Relaxed structures from a DFT study of these cases:
- the reaction Al* + 3 F* → AlF3(g) at the added Al atom (originally bonded to 5 F) on α-AlF3(01-12) with one added AlF3 unit
- the reaction Al(hfac)* + 2 F* → AlF2(hfac)(g) at the added Al atom (originally bonded to 5 F) on α-AlF3(01-12) with one added AlF3 unit
- the reaction Al* + F* + Hhfac(g) → Al(hfac)* + HF(g) at the added Al atom (originally bonded to 5 F) on α-AlF3(01-12) with one added AlF3 unit
- the etch reaction AlF3(s) + Hhfac(g) → AlF2(hfac)(g) + HF(g) of bulk AlF3 (R-3c)
- the reaction Al* + 3 F* + Hhfac(g) → AlF2(hfac)(g) + HF(g) at the added Al atom (originally bonded to 5 F) on α-AlF3(01-12) with one added AlF3 unit
- the added Al atom (originally bonded to 5 F) carrying 1 hfac (the surface has 1 F fewer) on α-AlF3(01-12) with one added AlF3 unit

They can include metastable forms and reference structures, such as a clean host or a free molecule. Learned potentials proposed many of the starting structures, and made any amorphous part.

A slab (Al49C5F152HO2), relaxed in r2SCAN+rVV10 with the first 56 atoms held:
209
Lattice="13.872 0 0 0.5614 13.8607 0 0 0 32.5" pbc="T T F"
F 6.68 0.451 6
F 13.616 0.451 6.001
F 3.353 3.916 6
F 10.285 3.914 6.001
F 6.958 7.379 6.001
F 13.898 7.383 6
F 3.633 10.847 6
F 10.57 10.849 6.001
F 1.965 0.369 7.363
F 8.901 0.369 7.363
F 3.991 1.794 7.396
F 10.927 1.794 7.397
F 5.574 3.834 7.363
F 12.509 3.834 7.362
F 0.663 5.26 7.395
F 7.6 5.259 7.396
F 2.246 7.3 7.363
F 9.181 7.299 7.362
F 4.272 8.725 7.396
F 11.207 8.725 7.395
F 5.854 10.765 7.363
F 12.791 10.765 7.363
F 0.944 12.19 7.396
F 7.88 12.19 7.396
Al 0.153 0.141 7.579
Al 7.089 0.141 7.579
Al 3.762 3.606 7.579
Al 10.697 3.606 7.58
Al 0.434 7.072 7.579
Al 7.37 7.071 7.579
Al 4.042 10.536 7.579
Al 10.978 10.537 7.579
Al 3.605 0.18 7.966
Al 10.541 0.18 7.967
Al 0.277 3.646 7.966
Al 7.214 3.645 7.967
Al 3.886 7.111 7.966
Al 10.822 7.111 7.965
Al 0.559 10.576 7.966
Al 7.494 10.576 7.966
F 6.93 1.913 8.076
F 13.866 1.913 8.076
F 2.002 3.298 8.083
F 8.938 3.297 8.086
F 3.603 5.378 8.076
F 10.539 5.378 8.075
F 5.611 6.763 8.085
F 12.546 6.763 8.082
F 7.211 8.843 8.075
F 14.147 8.843 8.077
F 2.283 10.227 8.084
F 9.219 10.228 8.083
F 3.883 12.308 8.076
F 10.819 12.308 8.077
F 5.891 13.693 8.084
F 12.827 13.693 8.084
F 11.076 3.342 9.42
F 0.8 6.812 9.434
F 7.749 6.806 9.421
F 4.425 10.249 9.407
F 11.354 10.274 9.422
F 8.044 13.729 9.416
F 4.114 3.358 9.475
F 1.076 13.754 9.454
F 3.273 0.621 9.597
F 10.247 0.611 9.62
F 6.914 4.067 9.618
F 13.859 4.066 9.615
F 3.573 7.511 9.619
F 10.508 7.545 9.611
F 7.174 11.004 9.612
F 14.106 11.001 9.611
F 5.469 0.589 10.833
F 2.406 10.988 10.85
F 4.559 12.393 10.816
F 12.404 0.613 10.947
F 0.675 2.012 10.924
F 7.627 2.011 10.876
F 9.074 4.076 10.883
F 11.208 5.493 10.876
F 5.733 7.522 10.867
F 12.667 7.541 10.899
F 0.936 8.946 10.891
F 7.875 8.95 10.881
F 9.339 11.001 10.868
F 11.494 12.421 10.88
F 2.139 4.054 10.976
F 4.277 5.463 10.958
Al 7.217 0.28 11.127
Al 10.818 3.75 11.134
Al 7.48 7.205 11.137
Al 4.155 10.661 11.113
Al 11.093 10.683 11.135
Al 0.285 0.277 11.208
Al 0.549 7.208 11.165
Al 3.753 0.26 11.286
Al 0.412 3.747 11.342
Al 3.895 3.724 11.254
Al 10.95 7.223 11.343
Al 0.69 10.678 11.338
Al 7.627 10.679 11.343
Al 10.683 0.29 11.358
Al 7.362 3.742 11.358
Al 4.02 7.198 11.357
F 3.512 1.994 11.635
F 10.42 2.054 11.619
F 5.631 3.384 11.618
F 12.527 3.422 11.59
F 7.104 5.506 11.618
F 14.021 5.507 11.606
F 2.268 6.884 11.614
F 9.198 6.896 11.605
F 3.771 8.971 11.599
F 10.697 8.988 11.61
F 5.873 10.356 11.607
F 12.805 10.359 11.612
F 7.381 12.444 11.611
F 14.316 12.433 11.621
F 2.578 13.784 11.606
F 9.489 13.817 11.614
F 3.845 11.136 12.848
F 6.891 0.745 12.871
F 10.557 4.226 12.881
F 14.131 7.638 12.909
F 7.171 7.681 12.873
F 10.765 11.158 12.869
F 0.048 0.709 12.972
F 3.661 4.093 13.009
F 1.098 10.406 13.043
F 4.775 13.749 12.977
F 11.05 0.008 13.078
F 0.703 3.49 13.072
F 7.794 3.463 13.067
F 4.433 6.973 13.066
F 11.309 6.96 13.066
F 8.014 10.414 13.067
F 2.201 0.671 14.349
F 4.306 2.032 14.334
F 1.262 12.521 14.345
F 9.061 0.656 14.433
F 11.217 2.164 14.388
F 5.79 4.125 14.365
F 0.909 5.603 14.436
F 7.901 5.627 14.403
F 2.394 7.621 14.373
F 9.313 7.612 14.431
F 4.562 9.069 14.422
F 11.468 9.108 14.421
F 5.993 11.048 14.402
F 12.925 11.091 14.38
F 8.156 12.555 14.408
Al 7.325 0.433 14.514
Al 10.896 3.893 14.537
Al 7.571 7.351 14.521
Al 4.253 10.785 14.486
Al 11.189 10.844 14.514
F 12.651 4.131 14.637
Al 0.66 7.372 14.599
Al 3.942 0.349 14.695
Al 0.436 0.387 14.695
Al 4.074 3.812 14.804
Al 10.838 0.414 14.903
Al 0.567 3.861 14.852
Al 7.481 3.88 14.912
Al 4.143 7.311 14.894
Al 11.069 7.355 14.892
Al 0.824 10.828 14.861
Al 7.761 10.801 14.899
F 2.286 3.514 15.024
F 12.85 7.029 15.041
F 0.457 9.066 15.046
F 5.683 0.065 15.101
F 12.608 0.081 15.08
F 0.211 2.122 15.135
F 7.17 2.06 15.142
F 9.289 3.538 15.103
F 10.739 5.55 15.118
F 3.788 5.57 15.069
F 5.957 7.017 15.11
F 7.436 9.007 15.124
F 2.638 10.485 15.091
F 9.559 10.507 15.097
F 4.123 12.459 15.074
F 11.049 12.478 15.149
F 4.338 3.422 16.44
F 0.979 0.147 16.462
F 3.604 0.601 16.46
F 10.569 0.857 16.488
F 7.279 4.313 16.504
F 3.854 7.734 16.488
F 10.818 7.749 16.494
F 0.548 11.239 16.455
F 7.455 11.23 16.48
O 0.402 4.371 16.634
F 1.07 7.202 16.567
Al 2.254 0.598 17.534
C 1.082 5.015 17.483
C 0.614 6.459 17.702
F 13.183 6.57 17.728
O 1.955 2.317 17.776
C 2.181 4.609 18.215
C 2.607 3.29 18.266
F 1.15 7.067 18.73
F 4.33 1.769 18.789
H 2.728 5.345 18.786
F 2.92 13.478 18.823
F 4.747 3.875 19.145
C 3.811 2.951 19.158
F 3.353 2.816 20.417

A slab (Al49C5F152HO2), relaxed in r2SCAN+rVV10 with the first 56 atoms held:
209
Lattice="13.872 0 0 0.5614 13.8607 0 0 0 32.5" pbc="T T F"
F 6.68 0.451 6
F 13.616 0.451 6.001
F 3.353 3.916 6
F 10.285 3.914 6.001
F 6.958 7.379 6.001
F 13.898 7.383 6
F 3.633 10.847 6
F 10.57 10.849 6.001
F 1.965 0.369 7.363
F 8.901 0.369 7.363
F 3.991 1.794 7.396
F 10.927 1.794 7.397
F 5.574 3.834 7.363
F 12.509 3.834 7.362
F 0.663 5.26 7.395
F 7.6 5.259 7.396
F 2.246 7.3 7.363
F 9.181 7.299 7.362
F 4.272 8.725 7.396
F 11.207 8.725 7.395
F 5.854 10.765 7.363
F 12.791 10.765 7.363
F 0.944 12.19 7.396
F 7.88 12.19 7.396
Al 0.153 0.141 7.579
Al 7.089 0.141 7.579
Al 3.762 3.606 7.579
Al 10.697 3.606 7.58
Al 0.434 7.072 7.579
Al 7.37 7.071 7.579
Al 4.042 10.536 7.579
Al 10.978 10.537 7.579
Al 3.605 0.18 7.966
Al 10.541 0.18 7.967
Al 0.277 3.646 7.966
Al 7.214 3.645 7.967
Al 3.886 7.111 7.966
Al 10.822 7.111 7.965
Al 0.559 10.576 7.966
Al 7.494 10.576 7.966
F 6.93 1.913 8.076
F 13.866 1.913 8.076
F 2.002 3.298 8.083
F 8.938 3.297 8.086
F 3.603 5.378 8.076
F 10.539 5.378 8.075
F 5.611 6.763 8.085
F 12.546 6.763 8.082
F 7.211 8.843 8.075
F 14.147 8.843 8.077
F 2.283 10.227 8.084
F 9.219 10.228 8.083
F 3.883 12.308 8.076
F 10.819 12.308 8.077
F 5.891 13.693 8.084
F 12.827 13.693 8.084
F 4.141 3.328 9.416
F 11.074 3.343 9.424
F 0.81 6.803 9.417
F 7.751 6.799 9.419
F 11.36 10.271 9.419
F 8.036 13.736 9.419
F 4.4 10.287 9.465
F 1.079 13.754 9.454
F 3.281 0.6 9.608
F 10.238 0.61 9.617
F 6.893 4.069 9.614
F 13.83 4.059 9.615
F 3.566 7.531 9.612
F 10.504 7.537 9.613
F 7.189 11.002 9.614
F 14.144 11 9.619
F 5.459 0.6 10.842
F 12.397 0.609 10.929
F 0.663 2.016 10.931
F 7.598 2.017 10.886
F 2.126 4.059 10.864
F 9.058 4.067 10.87
F 4.267 5.466 10.868
F 11.206 5.487 10.879
F 5.736 7.514 10.866
F 12.668 7.536 10.872
F 0.954 8.944 10.875
F 7.899 8.943 10.871
F 9.355 11.005 10.868
F 4.568 12.401 10.931
F 11.494 12.42 10.88
F 2.424 10.991 10.964
Al 7.206 0.275 11.133
Al 3.874 3.733 11.126
Al 10.81 3.749 11.139
Al 0.55 7.212 11.131
Al 7.489 7.209 11.131
Al 11.103 10.678 11.135
Al 0.276 0.272 11.204
Al 4.175 10.659 11.234
Al 3.746 0.273 11.315
Al 7.347 3.748 11.345
Al 0.408 3.751 11.347
Al 4.02 7.197 11.337
Al 10.956 7.217 11.347
Al 7.645 10.675 11.348
Al 10.678 0.289 11.354
Al 0.701 10.672 11.36
F 3.498 2.035 11.603
F 10.418 2.054 11.613
F 5.592 3.42 11.609
F 12.525 3.434 11.618
F 7.1 5.508 11.613
F 14.027 5.517 11.597
F 2.264 6.874 11.604
F 9.204 6.885 11.611
F 3.779 8.943 11.633
F 10.705 8.979 11.611
F 5.909 10.324 11.614
F 12.814 10.345 11.597
F 7.382 12.442 11.611
F 14.313 12.427 11.625
F 2.572 13.807 11.619
F 9.479 13.826 11.61
F 6.872 0.744 12.878
F 3.559 4.164 12.875
F 10.483 4.221 12.874
F 7.175 7.674 12.863
F 14.107 7.678 12.869
F 10.817 11.146 12.874
F 4.214 0.059 13.029
F 13.889 0.686 12.953
F 4.41 6.858 13.044
F 3.942 11.066 12.989
F 11.035 0.024 13.072
F 0.817 3.535 13.058
F 7.733 3.472 13.068
F 11.341 6.939 13.067
F 1.033 10.365 13.081
F 8.077 10.418 13.054
F 2.172 0.689 14.345
F 4.571 8.996 14.317
F 9.038 0.675 14.41
F 11.188 2.173 14.431
F 5.705 4.094 14.384
F 12.638 4.16 14.388
F 0.942 5.63 14.426
F 7.865 5.614 14.401
F 2.396 7.571 14.382
F 9.327 7.566 14.424
F 11.481 9.079 14.388
F 6.069 11.07 14.353
F 1.227 12.511 14.378
F 8.153 12.571 14.42
Al 7.305 0.433 14.522
Al 3.965 3.897 14.526
Al 10.901 3.904 14.522
Al 0.65 7.364 14.514
Al 7.582 7.356 14.512
Al 11.198 10.819 14.527
F 12.942 11.03 14.518
F 4.261 2.141 14.585
Al 0.397 0.394 14.679
Al 3.887 0.366 14.776
Al 4.164 7.321 14.847
Al 4.357 10.733 14.751
Al 10.804 0.412 14.907
Al 0.523 3.89 14.883
Al 7.476 3.878 14.897
Al 11.095 7.343 14.905
Al 0.864 10.795 14.902
Al 7.777 10.804 14.898
F 0.2 2.13 15.025
F 5.655 0.126 15.145
F 12.568 0.087 15.067
F 7.158 2.074 15.131
F 2.343 3.565 15.107
F 9.27 3.578 15.103
F 3.844 5.529 15.132
F 10.77 5.545 15.142
F 5.957 6.999 15.077
F 12.893 7.028 15.085
F 7.459 9.005 15.088
F 2.625 10.448 15.063
F 9.576 10.481 15.091
F 4.126 12.508 15.057
F 11.035 12.469 15.117
F 0.529 8.987 15.164
F 0.852 0.201 16.448
F 3.453 0.678 16.517
F 10.493 0.816 16.492
F 0.248 4.281 16.48
F 7.143 4.288 16.475
F 3.834 7.704 16.455
F 10.823 7.777 16.488
O 4.85 10.335 16.501
F 0.651 11.202 16.52
F 7.547 11.23 16.493
F 6.396 8.335 17.428
Al 2.153 0.11 17.57
C 4.494 9.791 17.564
O 3.19 12.303 17.682
C 5.54 8.901 18.272
C 3.314 10.045 18.3
C 2.731 11.276 18.31
F 2.108 1.121 18.842
F 0.958 12.702 18.891
F 4.968 7.952 19.011
H 2.974 9.299 19.004
F 6.235 9.708 19.092
F 0.678 10.579 19.303
C 1.57 11.552 19.268
F 2.039 11.747 20.508

A slab (Al49C5F152HO2), relaxed in r2SCAN+rVV10 with the first 56 atoms held:
209
Lattice="13.872 0 0 0.5614 13.8607 0 0 0 32.5" pbc="T T F"
F 6.68 0.451 6
F 13.616 0.451 6.001
F 3.353 3.916 6
F 10.285 3.914 6.001
F 6.958 7.379 6.001
F 13.898 7.383 6
F 3.633 10.847 6
F 10.57 10.849 6.001
F 1.965 0.369 7.363
F 8.901 0.369 7.363
F 3.991 1.794 7.396
F 10.927 1.794 7.397
F 5.574 3.834 7.363
F 12.509 3.834 7.362
F 0.663 5.26 7.395
F 7.6 5.259 7.396
F 2.246 7.3 7.363
F 9.181 7.299 7.362
F 4.272 8.725 7.396
F 11.207 8.725 7.395
F 5.854 10.765 7.363
F 12.791 10.765 7.363
F 0.944 12.19 7.396
F 7.88 12.19 7.396
Al 0.153 0.141 7.579
Al 7.089 0.141 7.579
Al 3.762 3.606 7.579
Al 10.697 3.606 7.58
Al 0.434 7.072 7.579
Al 7.37 7.071 7.579
Al 4.042 10.536 7.579
Al 10.978 10.537 7.579
Al 3.605 0.18 7.966
Al 10.541 0.18 7.967
Al 0.277 3.646 7.966
Al 7.214 3.645 7.967
Al 3.886 7.111 7.966
Al 10.822 7.111 7.965
Al 0.559 10.576 7.966
Al 7.494 10.576 7.966
F 6.93 1.913 8.076
F 13.866 1.913 8.076
F 2.002 3.298 8.083
F 8.938 3.297 8.086
F 3.603 5.378 8.076
F 10.539 5.378 8.075
F 5.611 6.763 8.085
F 12.546 6.763 8.082
F 7.211 8.843 8.075
F 14.147 8.843 8.077
F 2.283 10.227 8.084
F 9.219 10.228 8.083
F 3.883 12.308 8.076
F 10.819 12.308 8.077
F 5.891 13.693 8.084
F 12.827 13.693 8.084
F 4.142 3.332 9.417
F 11.074 3.344 9.425
F 0.811 6.802 9.416
F 7.749 6.803 9.422
F 4.411 10.277 9.446
F 11.359 10.27 9.42
F 8.036 13.735 9.421
F 1.078 13.752 9.454
F 3.29 0.602 9.61
F 10.241 0.606 9.619
F 6.896 4.072 9.614
F 13.832 4.057 9.615
F 3.569 7.533 9.613
F 10.503 7.535 9.613
F 7.182 11.004 9.613
F 14.131 10.999 9.616
F 5.464 0.599 10.848
F 12.397 0.603 10.933
F 0.666 2.012 10.93
F 7.602 2.02 10.884
F 2.128 4.057 10.862
F 9.06 4.07 10.873
F 4.271 5.472 10.873
F 11.205 5.487 10.886
F 5.736 7.522 10.87
F 12.667 7.533 10.871
F 0.951 8.941 10.867
F 7.891 8.946 10.872
F 2.422 10.988 10.923
F 9.35 11 10.87
F 4.57 12.4 10.909
F 11.494 12.417 10.885
Al 7.209 0.278 11.136
Al 3.876 3.734 11.129
Al 10.813 3.746 11.142
Al 0.549 7.208 11.13
Al 7.487 7.211 11.136
Al 11.102 10.677 11.135
Al 0.278 0.27 11.209
Al 4.17 10.662 11.191
Al 3.751 0.273 11.325
Al 0.411 3.746 11.349
Al 7.349 3.75 11.347
Al 4.021 7.201 11.341
Al 10.956 7.216 11.349
Al 7.639 10.677 11.343
Al 10.68 0.286 11.361
Al 0.701 10.668 11.351
F 3.504 2.034 11.611
F 10.419 2.051 11.615
F 5.596 3.422 11.609
F 12.527 3.432 11.617
F 7.1 5.512 11.616
F 14.03 5.515 11.596
F 2.266 6.879 11.606
F 9.201 6.891 11.615
F 3.779 8.955 11.626
F 10.706 8.979 11.611
F 5.896 10.336 11.616
F 12.816 10.343 11.604
F 7.384 12.441 11.614
F 14.319 12.418 11.624
F 2.576 13.798 11.61
F 9.482 13.823 11.612
F 6.886 0.752 12.88
F 3.562 4.181 12.87
F 10.488 4.213 12.878
F 7.174 7.686 12.873
F 14.102 7.677 12.864
F 3.901 11.09 12.947
F 10.798 11.143 12.87
F 4.226 0.028 13.032
F 13.886 0.679 12.951
F 11.029 0.02 13.083
F 0.82 3.53 13.058
F 7.741 3.476 13.067
F 4.422 6.896 13.053
F 11.337 6.946 13.071
F 1.077 10.348 13.065
F 8.05 10.402 13.057
F 2.184 0.687 14.253
F 1.239 12.492 14.341
F 11.183 2.165 14.443
F 5.712 4.107 14.38
F 12.643 4.146 14.391
F 0.946 5.629 14.419
F 7.862 5.624 14.398
F 2.396 7.58 14.36
F 9.324 7.577 14.435
F 4.56 9.034 14.358
F 11.482 9.079 14.406
F 6.041 11.047 14.383
F 12.947 11.025 14.431
F 8.132 12.562 14.384
Al 7.3 0.432 14.529
F 9.039 0.646 14.459
F 4.28 2.149 14.518
Al 3.971 3.896 14.52
Al 10.907 3.898 14.527
Al 0.653 7.359 14.509
Al 7.58 7.361 14.521
Al 11.204 10.818 14.518
Al 4.313 10.767 14.649
Al 0.436 0.386 14.68
Al 3.871 0.39 14.794
Al 10.829 0.402 14.926
Al 0.534 3.88 14.891
Al 7.476 3.882 14.899
Al 4.153 7.325 14.868
Al 11.097 7.338 14.911
Al 0.849 10.799 14.874
Al 7.784 10.807 14.883
F 0.22 2.122 15.034
F 5.653 0.125 15.145
F 12.596 0.08 15.069
F 7.161 2.08 15.132
F 2.353 3.565 15.103
F 9.272 3.585 15.11
F 3.849 5.533 15.118
F 10.776 5.544 15.138
F 5.957 7.028 15.104
F 12.897 7.033 15.086
F 0.537 8.992 15.146
F 7.453 9.008 15.134
F 2.635 10.477 15.118
F 9.575 10.486 15.079
F 4.124 12.495 15.072
F 11.063 12.454 15.134
F 0.982 0.143 16.379
F 3.803 7.721 16.449
F 3.413 0.75 16.458
F 10.53 0.8 16.514
F 0.249 4.296 16.477
F 7.149 4.302 16.476
F 10.821 7.766 16.495
F 0.563 11.201 16.483
F 7.544 11.255 16.469
F 4.857 10.349 16.568
Al 2.141 0.154 17.716
O 3.798 12.587 17.858
C 4.691 10.456 18.019
C 3.525 11.398 18.245
F 4.514 9.24 18.446
F 5.82 10.941 18.453
F 2.273 1.486 18.662
O 1.373 13.092 18.678
C 2.348 10.943 18.772
C 1.295 11.868 18.919
F 12.81 12.018 18.873
H 2.209 9.901 19.012
F 13.663 10.071 19.301
C 13.813 11.389 19.467
F 13.769 11.653 20.783

A slab (Al49C5F152HO2), relaxed in r2SCAN+rVV10 with the first 56 atoms held:
209
Lattice="13.872 0 0 0.5614 13.8607 0 0 0 32.5" pbc="T T F"
F 6.68 0.451 6
F 13.616 0.451 6.001
F 3.353 3.916 6
F 10.285 3.914 6.001
F 6.958 7.379 6.001
F 13.898 7.383 6
F 3.633 10.847 6
F 10.57 10.849 6.001
F 1.965 0.369 7.363
F 8.901 0.369 7.363
F 3.991 1.794 7.396
F 10.927 1.794 7.397
F 5.574 3.834 7.363
F 12.509 3.834 7.362
F 0.663 5.26 7.395
F 7.6 5.259 7.396
F 2.246 7.3 7.363
F 9.181 7.299 7.362
F 4.272 8.725 7.396
F 11.207 8.725 7.395
F 5.854 10.765 7.363
F 12.791 10.765 7.363
F 0.944 12.19 7.396
F 7.88 12.19 7.396
Al 0.153 0.141 7.579
Al 7.089 0.141 7.579
Al 3.762 3.606 7.579
Al 10.697 3.606 7.58
Al 0.434 7.072 7.579
Al 7.37 7.071 7.579
Al 4.042 10.536 7.579
Al 10.978 10.537 7.579
Al 3.605 0.18 7.966
Al 10.541 0.18 7.967
Al 0.277 3.646 7.966
Al 7.214 3.645 7.967
Al 3.886 7.111 7.966
Al 10.822 7.111 7.965
Al 0.559 10.576 7.966
Al 7.494 10.576 7.966
F 6.93 1.913 8.076
F 13.866 1.913 8.076
F 2.002 3.298 8.083
F 8.938 3.297 8.086
F 3.603 5.378 8.076
F 10.539 5.378 8.075
F 5.611 6.763 8.085
F 12.546 6.763 8.082
F 7.211 8.843 8.075
F 14.147 8.843 8.077
F 2.283 10.227 8.084
F 9.219 10.228 8.083
F 3.883 12.308 8.076
F 10.819 12.308 8.077
F 5.891 13.693 8.084
F 12.827 13.693 8.084
F 4.146 3.33 9.416
F 11.073 3.343 9.427
F 0.811 6.799 9.417
F 7.749 6.804 9.423
F 4.413 10.271 9.439
F 11.353 10.272 9.422
F 8.039 13.735 9.42
F 1.074 13.757 9.462
F 3.281 0.619 9.601
F 10.244 0.603 9.622
F 6.899 4.07 9.616
F 13.835 4.052 9.618
F 3.57 7.536 9.612
F 10.505 7.533 9.614
F 7.183 11.003 9.615
F 14.125 10.998 9.615
F 5.466 0.602 10.834
F 12.398 0.605 10.942
F 0.669 2.009 10.943
F 7.602 2.02 10.89
F 2.131 4.053 10.862
F 9.062 4.069 10.879
F 4.273 5.475 10.864
F 11.207 5.485 10.888
F 5.738 7.524 10.873
F 12.668 7.53 10.875
F 0.947 8.939 10.863
F 7.89 8.949 10.88
F 2.417 10.986 10.912
F 9.345 11 10.874
F 4.568 12.402 10.872
F 11.49 12.415 10.892
Al 7.211 0.278 11.134
Al 3.879 3.737 11.125
Al 10.816 3.744 11.144
Al 0.551 7.206 11.131
Al 7.489 7.211 11.136
Al 11.097 10.675 11.139
Al 0.277 0.269 11.228
Al 4.166 10.666 11.176
Al 3.75 0.273 11.3
Al 4.021 7.204 11.34
Al 0.695 10.667 11.349
Al 7.635 10.679 11.35
Al 10.683 0.285 11.366
Al 0.414 3.743 11.354
Al 7.352 3.75 11.35
Al 10.957 7.214 11.351
F 3.511 2.034 11.611
F 10.419 2.05 11.618
F 5.597 3.426 11.612
F 12.53 3.43 11.62
F 7.1 5.512 11.618
F 14.035 5.51 11.597
F 2.269 6.88 11.605
F 9.203 6.888 11.615
F 3.779 8.96 11.623
F 10.701 8.976 11.612
F 5.891 10.342 11.613
F 12.807 10.342 11.601
F 7.38 12.444 11.615
F 14.316 12.418 11.624
F 2.581 13.795 11.607
F 9.482 13.824 11.614
F 6.88 0.742 12.882
F 3.565 4.202 12.862
F 10.498 4.21 12.882
F 7.181 7.685 12.872
F 14.115 7.669 12.867
F 3.902 11.124 12.924
F 10.777 11.134 12.877
F 13.89 0.673 12.976
F 4.803 13.858 12.997
F 11.042 0.014 13.086
F 0.826 3.522 13.065
F 7.738 3.476 13.073
F 4.414 6.89 13.052
F 11.339 6.948 13.075
F 1.06 10.347 13.055
F 8.039 10.42 13.073
F 2.192 0.684 14.226
F 4.553 9.035 14.312
F 1.225 12.491 14.333
F 9.042 0.648 14.423
F 4.291 2.155 14.434
F 11.195 2.159 14.44
F 5.724 4.115 14.399
F 12.655 4.134 14.411
F 0.951 5.622 14.406
F 7.879 5.618 14.406
F 2.401 7.572 14.415
F 9.329 7.579 14.433
F 11.462 9.08 14.427
F 12.927 11.027 14.409
F 6.026 11.053 14.385
Al 7.307 0.441 14.53
Al 3.983 3.909 14.505
Al 10.918 3.89 14.529
Al 0.653 7.353 14.516
Al 7.591 7.357 14.517
Al 11.189 10.82 14.526
F 8.12 12.564 14.458
Al 4.288 10.771 14.618
Al 0.449 0.369 14.726
Al 3.878 0.398 14.719
Al 10.834 0.401 14.926
Al 0.549 3.874 14.897
Al 7.492 3.881 14.906
Al 4.169 7.334 14.871
Al 11.099 7.333 14.919
Al 0.826 10.802 14.879
Al 7.76 10.801 14.912
F 5.643 0.143 15.133
F 12.599 0.089 15.108
F 0.252 2.115 15.063
F 7.167 2.08 15.139
F 2.379 3.557 15.107
F 9.282 3.572 15.106
F 3.857 5.539 15.127
F 10.778 5.537 15.136
F 5.969 7.017 15.085
F 12.896 7.021 15.089
F 0.519 8.987 15.13
F 7.449 9.002 15.135
F 2.613 10.476 15.053
F 9.554 10.503 15.11
F 4.128 12.516 15.085
F 11.055 12.458 15.137
F 1.067 0.108 16.392
F 3.449 0.843 16.392
F 10.482 0.807 16.502
F 0.291 4.314 16.48
F 7.172 4.293 16.486
F 3.911 7.745 16.468
F 10.811 7.744 16.505
F 4.742 10.357 16.48
F 0.543 11.186 16.475
F 7.459 11.208 16.511
Al 2.282 0.42 17.716
F 3.02 9.913 17.816
C 4.204 10.434 17.845
O 3.097 12.497 17.919
F 6.676 1.184 18.18
C 4.207 11.925 18.17
F 5.04 9.718 18.544
F 1.309 1.419 18.576
C 5.373 12.501 18.623
H 6.269 11.911 18.737
O 3.818 0.774 18.797
C 4.807 0.013 18.91
C 6.124 0.693 19.311
F 7.547 13.691 19.852
F 5.923 1.694 20.152
